Relaxed structures from a DFT study of star-C4 adsorbed on Ru(10-15)

They can include metastable forms and reference structures, such as a clean host or a free molecule. Learned potentials proposed many of the starting structures, and made any amorphous part.

A slab (C4Ru80), relaxed in rev-vdW-DF2 with the first 40 atoms held:
84
Lattice="12.5651 0 0 -1.1695 10.7792 0 0 0 22.5" pbc="T T F"
Ru 6.883 0.747 6
Ru 6.591 3.442 6
Ru 6.299 6.136 6
Ru 6.006 8.831 6
Ru 0.308 0.034 6.134
Ru 0.016 2.728 6.134
Ru -0.276 5.423 6.134
Ru -0.569 8.118 6.134
Ru 4.544 1.856 6.804
Ru 4.252 4.551 6.804
Ru 3.96 7.246 6.804
Ru 3.667 9.941 6.804
Ru 10.535 1.143 6.937
Ru 10.242 3.838 6.937
Ru 9.95 6.533 6.937
Ru 9.657 9.227 6.937
Ru 2.498 0.271 7.607
Ru 2.205 2.966 7.607
Ru 1.913 5.661 7.607
Ru 1.621 8.355 7.607
Ru 8.196 2.252 7.741
Ru 7.903 4.947 7.741
Ru 7.611 7.642 7.741
Ru 7.318 10.337 7.741
Ru 0.159 1.381 8.411
Ru -0.134 4.075 8.411
Ru -0.426 6.77 8.411
Ru -0.718 9.465 8.411
Ru 6.149 0.667 8.544
Ru 5.857 3.362 8.544
Ru 5.564 6.057 8.544
Ru 5.272 8.752 8.544
Ru 10.385 2.49 9.214
Ru 10.092 5.185 9.214
Ru 9.8 7.88 9.214
Ru 9.508 10.574 9.214
Ru 3.81 1.777 9.348
Ru 3.518 4.471 9.348
Ru 3.225 7.166 9.348
Ru 2.933 9.861 9.348
Ru 8.326 0.904 10.015
Ru 8.04 3.601 10.03
Ru 7.769 6.282 10.025
Ru 7.466 8.985 10.018
Ru 1.776 0.183 10.112
Ru 1.476 2.894 10.122
Ru 1.194 5.599 10.105
Ru 0.878 8.284 10.119
Ru 6.008 2.011 10.811
Ru 5.693 4.73 10.756
Ru 5.425 7.404 10.799
Ru 5.105 10.07 10.76
Ru 11.976 1.283 10.934
Ru 11.709 4.011 10.911
Ru 11.386 6.674 10.973
Ru 11.075 9.4 10.974
Ru 3.935 0.404 11.63
Ru 3.629 3.124 11.63
Ru 3.35 5.817 11.644
Ru 3.046 8.52 11.643
Ru 9.046 7.796 11.733
Ru 8.739 10.481 11.72
Ru 9.678 2.414 11.772
Ru 9.342 5.091 11.872
Ru 1.643 1.502 12.31
Ru 1.375 4.321 12.322
Ru 1.04 6.964 12.324
Ru 0.691 9.613 12.338
Ru 6.958 6.184 12.474
Ru 6.667 8.914 12.466
Ru 7.502 0.787 12.584
Ru 7.185 3.499 12.585
Ru 12.112 2.653 13.056
Ru 11.612 5.324 13.143
Ru 11.36 8.035 13.107
Ru 12.008 0.066 13.195
Ru 5.214 1.925 13.244
Ru 5.003 4.626 13.226
Ru 4.732 7.325 13.228
Ru 4.432 10.016 13.232
C 10.204 3.884 13.439
C 8.369 2.254 13.595
C 9.735 2.55 13.937
C 10.812 1.543 13.973

A slab (C4Ru80), relaxed in rev-vdW-DF2 with the first 40 atoms held:
84
Lattice="12.5651 0 0 -1.1695 10.7792 0 0 0 22.5" pbc="T T F"
Ru 6.883 0.747 6
Ru 6.591 3.442 6
Ru 6.299 6.136 6
Ru 6.006 8.831 6
Ru 0.308 0.034 6.134
Ru 0.016 2.728 6.134
Ru -0.276 5.423 6.134
Ru -0.569 8.118 6.134
Ru 4.544 1.856 6.804
Ru 4.252 4.551 6.804
Ru 3.96 7.246 6.804
Ru 3.667 9.941 6.804
Ru 10.535 1.143 6.937
Ru 10.242 3.838 6.937
Ru 9.95 6.533 6.937
Ru 9.657 9.227 6.937
Ru 2.498 0.271 7.607
Ru 2.205 2.966 7.607
Ru 1.913 5.661 7.607
Ru 1.621 8.355 7.607
Ru 8.196 2.252 7.741
Ru 7.903 4.947 7.741
Ru 7.611 7.642 7.741
Ru 7.318 10.337 7.741
Ru 0.159 1.381 8.411
Ru -0.134 4.075 8.411
Ru -0.426 6.77 8.411
Ru -0.718 9.465 8.411
Ru 6.149 0.667 8.544
Ru 5.857 3.362 8.544
Ru 5.564 6.057 8.544
Ru 5.272 8.752 8.544
Ru 10.385 2.49 9.214
Ru 10.092 5.185 9.214
Ru 9.8 7.88 9.214
Ru 9.508 10.574 9.214
Ru 3.81 1.777 9.348
Ru 3.518 4.471 9.348
Ru 3.225 7.166 9.348
Ru 2.933 9.861 9.348
Ru 8.323 0.895 10.02
Ru 8.027 3.607 10.021
Ru 7.773 6.284 10.032
Ru 7.476 9.004 10.032
Ru 1.775 0.18 10.109
Ru 1.486 2.887 10.116
Ru 1.189 5.596 10.109
Ru 0.878 8.273 10.114
Ru 6.008 2.014 10.809
Ru 5.684 4.735 10.755
Ru 5.423 7.407 10.798
Ru 5.106 10.069 10.755
Ru 12.001 1.299 10.911
Ru 11.704 3.998 10.912
Ru 11.381 6.674 10.968
Ru 11.084 9.395 10.967
Ru 3.919 0.412 11.633
Ru 3.635 3.133 11.627
Ru 3.342 5.816 11.645
Ru 3.046 8.51 11.64
Ru 9.671 2.414 11.746
Ru 9.043 7.799 11.738
Ru 9.336 5.076 11.853
Ru 8.744 10.519 11.856
Ru 1.656 1.51 12.306
Ru 1.355 4.269 12.304
Ru 1.016 6.954 12.329
Ru 0.723 9.591 12.329
Ru 6.956 6.192 12.473
Ru 6.658 8.919 12.476
Ru 7.46 0.789 12.587
Ru 7.167 3.526 12.585
Ru 12.172 0.026 13.13
Ru 12.048 2.67 13.091
Ru 11.602 5.276 13.132
Ru 11.348 8.047 13.095
Ru 5.2 1.929 13.247
Ru 4.995 4.639 13.23
Ru 4.726 7.33 13.227
Ru 4.41 10.015 13.226
C 10.523 1.226 13.461
C 10.258 3.746 13.471
C 8.278 2.263 13.617
C 9.689 2.412 13.863

A slab (C4Ru80), relaxed in rev-vdW-DF2 with the first 40 atoms held:
84
Lattice="12.5651 0 0 -1.1695 10.7792 0 0 0 22.5" pbc="T T F"
Ru 6.883 0.747 6
Ru 6.591 3.442 6
Ru 6.299 6.136 6
Ru 6.006 8.831 6
Ru 0.308 0.034 6.134
Ru 0.016 2.728 6.134
Ru -0.276 5.423 6.134
Ru -0.569 8.118 6.134
Ru 4.544 1.856 6.804
Ru 4.252 4.551 6.804
Ru 3.96 7.246 6.804
Ru 3.667 9.941 6.804
Ru 10.535 1.143 6.937
Ru 10.242 3.838 6.937
Ru 9.95 6.533 6.937
Ru 9.657 9.227 6.937
Ru 2.498 0.271 7.607
Ru 2.205 2.966 7.607
Ru 1.913 5.661 7.607
Ru 1.621 8.355 7.607
Ru 8.196 2.252 7.741
Ru 7.903 4.947 7.741
Ru 7.611 7.642 7.741
Ru 7.318 10.337 7.741
Ru 0.159 1.381 8.411
Ru -0.134 4.075 8.411
Ru -0.426 6.77 8.411
Ru -0.718 9.465 8.411
Ru 6.149 0.667 8.544
Ru 5.857 3.362 8.544
Ru 5.564 6.057 8.544
Ru 5.272 8.752 8.544
Ru 10.385 2.49 9.214
Ru 10.092 5.185 9.214
Ru 9.8 7.88 9.214
Ru 9.508 10.574 9.214
Ru 3.81 1.777 9.348
Ru 3.518 4.471 9.348
Ru 3.225 7.166 9.348
Ru 2.933 9.861 9.348
Ru 8.31 0.928 9.985
Ru 8.055 3.612 10.024
Ru 7.777 6.324 10.039
Ru 7.444 8.982 10.009
Ru 1.763 0.183 10.114
Ru 1.475 2.889 10.11
Ru 1.175 5.572 10.122
Ru 0.898 8.268 10.106
Ru 5.983 2.04 10.789
Ru 5.705 4.72 10.801
Ru 5.417 7.399 10.787
Ru 5.129 10.081 10.811
Ru 11.993 1.312 10.941
Ru 11.132 9.354 10.915
Ru 11.665 3.959 10.986
Ru 11.371 6.68 10.968
Ru 3.923 0.436 11.626
Ru 3.627 3.139 11.628
Ru 3.336 5.812 11.64
Ru 3.062 8.492 11.622
Ru 9.335 5.109 11.749
Ru 8.754 10.525 11.665
Ru 9.623 2.464 11.798
Ru 9.065 7.873 11.917
Ru 1.628 1.565 12.317
Ru 1.292 4.223 12.34
Ru 0.988 6.915 12.327
Ru 0.822 9.551 12.329
Ru 7.217 3.562 12.484
Ru 6.947 6.191 12.492
Ru 7.371 0.826 12.56
Ru 6.663 8.929 12.607
Ru 11.63 5.338 13.112
Ru 11.373 8.032 13.116
Ru 11.233 10.724 13.066
C 9.192 1.046 13.17
Ru 5.248 1.971 13.245
Ru 11.881 2.559 13.214
Ru 4.996 4.657 13.238
Ru 4.73 7.337 13.233
Ru 4.358 10.013 13.242
C 8.482 9.427 13.383
C 10.02 0.052 13.846
C 11.224 0.79 14.246

A slab (C4Ru80), relaxed in rev-vdW-DF2 with the first 40 atoms held:
84
Lattice="12.5651 0 0 -1.1695 10.7792 0 0 0 22.5" pbc="T T F"
Ru 6.883 0.747 6
Ru 6.591 3.442 6
Ru 6.299 6.136 6
Ru 6.006 8.831 6
Ru 0.308 0.034 6.134
Ru 0.016 2.728 6.134
Ru -0.276 5.423 6.134
Ru -0.569 8.118 6.134
Ru 4.544 1.856 6.804
Ru 4.252 4.551 6.804
Ru 3.96 7.246 6.804
Ru 3.667 9.941 6.804
Ru 10.535 1.143 6.937
Ru 10.242 3.838 6.937
Ru 9.95 6.533 6.937
Ru 9.657 9.227 6.937
Ru 2.498 0.271 7.607
Ru 2.205 2.966 7.607
Ru 1.913 5.661 7.607
Ru 1.621 8.355 7.607
Ru 8.196 2.252 7.741
Ru 7.903 4.947 7.741
Ru 7.611 7.642 7.741
Ru 7.318 10.337 7.741
Ru 0.159 1.381 8.411
Ru -0.134 4.075 8.411
Ru -0.426 6.77 8.411
Ru -0.718 9.465 8.411
Ru 6.149 0.667 8.544
Ru 5.857 3.362 8.544
Ru 5.564 6.057 8.544
Ru 5.272 8.752 8.544
Ru 10.385 2.49 9.214
Ru 10.092 5.185 9.214
Ru 9.8 7.88 9.214
Ru 9.508 10.574 9.214
Ru 3.81 1.777 9.348
Ru 3.518 4.471 9.348
Ru 3.225 7.166 9.348
Ru 2.933 9.861 9.348
Ru 8.319 0.903 9.986
Ru 8.055 3.597 10.041
Ru 7.758 6.295 10.02
Ru 7.468 8.993 10.04
Ru 1.765 0.186 10.116
Ru 1.473 2.891 10.118
Ru 1.19 5.585 10.107
Ru 0.892 8.273 10.106
Ru 5.982 2.046 10.77
Ru 5.71 4.716 10.793
Ru 5.418 7.399 10.794
Ru 5.115 10.065 10.77
Ru 11.387 6.689 10.946
Ru 11.949 1.297 10.96
Ru 11.68 3.981 10.957
Ru 11.091 9.396 10.957
Ru 3.909 0.429 11.623
Ru 3.627 3.135 11.632
Ru 3.045 8.492 11.631
Ru 9.351 5.133 11.741
Ru 3.359 5.82 11.659
Ru 9.066 7.771 11.74
Ru 9.652 2.442 11.801
Ru 8.782 10.463 11.8
Ru 1.601 1.535 12.32
Ru 1.34 4.271 12.315
Ru 0.993 6.923 12.319
Ru 0.759 9.59 12.316
Ru 6.97 6.212 12.468
Ru 7.355 0.801 12.566
Ru 7.315 3.456 12.597
Ru 6.715 8.974 12.602
Ru 11.95 2.631 13.148
Ru 11.628 5.363 13.101
Ru 11.34 8.033 13.102
Ru 11.07 10.775 13.145
Ru 5.206 1.942 13.238
Ru 5.032 4.637 13.232
Ru 4.741 7.333 13.233
Ru 4.33 10.005 13.235
C 8.589 2.137 13.55
C 7.676 10.536 13.548
C 9.483 1.029 13.938
C 10.912 1.184 13.999
